Relaxed structures: Fm-3m Co2FeAl(100) on P4/nmm LaSF(001)

1 cell of Co2FeAl(100) on 1 of LaSF(001), with [01-1] along [100]; the film is strained by +1.2% and +1.2% in the plane and −1.3% along its normal. The learned potential PET-MAD placed the film on the substrate, for up to three pairs of terminations. DFT then relaxed up to 6 Å on each side of the interface, with the rest of the substrate held and the rest of the film rigid, and the same atoms of each slab alone.

The interface (5 Al, 10 Co, 6 F, 5 Fe, 6 La and 6 S atoms), relaxed in r2SCAN+rVV10:
38
Lattice="4.0386 0 0 0 4.0386 0 0 0 46.08" pbc="T T F"
S 2.022 0.001 6.627
La 0.004 2.014 7.523
F 2.022 2.016 9.138
F 0.006 4.034 9.14
La 2.022 4.037 10.744
S 0 2.019 11.567
S 2.019 0 13.673
La 0 2.019 14.495
F 0 0 16.086
F 2.019 2.019 16.086
La 2.019 0 17.678
S 0 2.019 18.5
S 2.019 0 20.605
La 0 2.019 21.413
F 2.019 2.018 23.028
F 0 4.037 23.028
La 2.019 4.037 24.597
S 4.038 2.018 25.758
Co 2.019 2.018 26.899
Co 4.038 4.037 26.899
Al 2.019 4.037 28.304
Fe 4.038 2.018 28.355
Co 2.018 2.018 29.708
Co 4.038 4.037 29.708
Al 4.038 2.018 31.125
Fe 2.019 4.037 31.122
Co 2.018 2.018 32.516
Co 4.038 4.037 32.516
Fe 4.038 2.018 33.909
Al 2.018 4.037 33.909
Co 2.018 2.018 35.301
Co 4.038 4.037 35.301
Al 4.038 2.018 36.693
Fe 2.018 4.037 36.693
Co 2.018 2.018 38.086
Co 4.038 4.037 38.086
Fe 4.038 2.018 39.478
Al 2.018 4.037 39.478

The strained slab of Fm-3m Co2FeAl(100) alone (5 Al, 10 Co and 5 Fe atoms), relaxed in r2SCAN+rVV10:
20
Lattice="4.0386 0 0 0 4.0386 0 0 0 25.6" pbc="T T F"
Co 4.037 0 6.403
Co 2.018 2.019 6.403
Al 2.018 0 7.886
Fe 4.037 2.019 7.932
Co 4.037 0 9.298
Co 2.018 2.019 9.298
Fe 2.018 0 10.709
Al 4.037 2.019 10.717
Co 4.037 0 12.104
Co 2.018 2.019 12.104
Al 2.018 0 13.496
Fe 4.037 2.019 13.496
Co 4.037 0 14.889
Co 2.018 2.019 14.889
Fe 2.018 0 16.281
Al 4.037 2.019 16.281
Co 4.037 0 17.673
Co 2.018 2.019 17.673
Al 2.018 0 19.065
Fe 4.037 2.019 19.065

The interface (5 Al, 10 Co, 6 F, 5 Fe, 6 La and 6 S atoms), relaxed in r2SCAN+rVV10:
38
Lattice="4.0386 0 0 0 4.0386 0 0 0 48" pbc="T T F"
S 2.022 0.001 7.139
La 0.004 2.014 8.034
F 2.022 2.016 9.65
F 0.006 4.034 9.652
La 2.022 4.037 11.256
S 0 2.019 12.079
S 2.019 0 14.185
La 0 2.019 15.007
F 0 0 16.598
F 2.019 2.019 16.598
La 2.019 0 18.189
S 0 2.019 19.012
S 2.019 0 21.117
La 0 2.02 21.917
F 0 0.002 23.526
F 2.019 2.02 23.526
La 2.02 0.002 25.082
S 0 2.022 25.982
Al 2.02 0.008 28.433
Fe 0 2.027 28.398
Co 0.001 0.008 29.747
Co 2.019 2.027 29.747
Fe 2.019 0.008 31.226
Al 4.038 2.027 31.202
Co 0 0.008 32.589
Co 2.019 2.027 32.589
Al 2.019 0.008 34.001
Fe 0 2.028 34.001
Co 0 0.008 35.393
Co 2.019 2.028 35.393
Fe 2.019 0.008 36.786
Al 0 2.028 36.786
Co 0 0.008 38.178
Co 2.019 2.028 38.178
Al 2.019 0.008 39.57
Fe 0 2.028 39.57
Co 0 0.008 40.963
Co 2.019 2.028 40.963

The strained slab of Fm-3m Co2FeAl(100) alone (5 Al, 10 Co and 5 Fe atoms), relaxed in r2SCAN+rVV10:
20
Lattice="4.0386 0 0 0 4.0386 0 0 0 25.6" pbc="T T F"
Al 2.021 0.009 6.496
Fe 0.002 2.028 6.589
Co 0.002 0.009 7.829
Co 2.022 2.028 7.829
Fe 2.022 0.009 9.324
Al 0.002 2.028 9.31
Co 0.002 0.009 10.684
Co 2.021 2.028 10.684
Al 2.022 0.009 12.104
Fe 0.002 2.028 12.104
Co 0.002 0.009 13.496
Co 2.022 2.028 13.496
Fe 2.022 0.009 14.889
Al 0.002 2.028 14.889
Co 0.002 0.009 16.281
Co 2.022 2.028 16.281
Al 2.022 0.009 17.673
Fe 0.002 2.028 17.673
Co 0.002 0.009 19.065
Co 2.022 2.028 19.065
